Relaxed crystal structures

Tl3VO4 (P213), relaxed in r2SCAN:
{"group": "P2_13", "cell": {"a": 8.521}, "sites": [["Tl", "4a", 0.2657, 0.2657, 0.2657], ["Tl", "4a", 0.5092, 0.5092, 0.5092], ["Tl", "4a", 0.7388, 0.7388, 0.7388], ["V", "4a", -0.0206, -0.0206, -0.0206], ["O", "4a", 0.0933, 0.0933, 0.0933], ["O", "12b", 0.0048, 0.785, 0.0322]]}

Ba2TbVO6 (Fm-3m), relaxed in r2SCAN:
{"group": "Fm-3m", "cell": {"a": 8.277}, "sites": [["Ba", "8c", 0.25, 0.25, 0.25], ["Tb", "4b", 0.5, 0.5, 0.5], ["V", "4a", 0, 0, 0], ["O", "24e", 0.2285, 0, 0]]}

Tl3VO4 (Pmn21), relaxed in r2SCAN:
{"group": "Pmn2_1", "cell": {"a": 6.035, "b": 5.869, "c": 8.889}, "sites": [["Tl", "2a", 0.5, 0.2451, 0.012], ["Tl", "2a", 0.5, 0.7511, 0.2436], ["Tl", "2a", 0.5, 0.7158, 0.7505], ["V", "2a", 0, 0.7131, -0.01], ["O", "2a", 0, 0.9853, 0.0515], ["O", "2a", 0, 0.705, 0.7965], ["O", "4b", 0.2294, 0.5695, 0.0586]]}

Tl3VO4 (P41), relaxed in r2SCAN:
{"group": "P4_1", "cell": {"a": 6, "c": 17.413}, "sites": [["Tl", "4a", 0.0414, 0.4875, 0.011], ["Tl", "4a", 0.0366, -0.0117, 0.125], ["Tl", "4a", 0.5522, 0.5338, 0.1386], ["V", "4a", 0.5326, 0.9579, 0.0022], ["O", "4a", 0.5314, 0.2109, 0.0448], ["O", "4a", 0.5433, 0.9956, 0.9041], ["O", "4a", 0.7654, 0.8098, 0.0308], ["O", "4a", 0.3001, 0.8089, 0.0305]]}

Tl3VO4 (Pmc21), no spin, relaxed in r2SCAN:
{"group": "Pmc2_1", "cell": {"a": 6.007, "b": 5.956, "c": 17.623}, "sites": [["V", "2a", 0, 0.9299, 0], ["O", "2a", 0, 0.1953, 0.0337], ["O", "2a", 0, 0.929, 0.9023], ["O", "4c", 0.231, 0.7853, 0.0327], ["Tl", "2b", 0.5, 0.4573, 0.0112], ["Tl", "2b", 0.5, 0.9511, 0.1289], ["Tl", "2a", 0, 0.5016, 0.1305], ["V", "2b", 0.5, 0.4906, 0.2504], ["O", "2b", 0.5, 0.7506, 0.2885], ["O", "2b", 0.5, 0.5212, 0.153], ["O", "4c", 0.2679, 0.3451, 0.2811], ["Tl", "2a", 0, 0.0233, 0.2597], ["Tl", "2a", 0, 0.5266, 0.3752], ["Tl", "2b", 0.5, 0.0661, 0.3822]]}
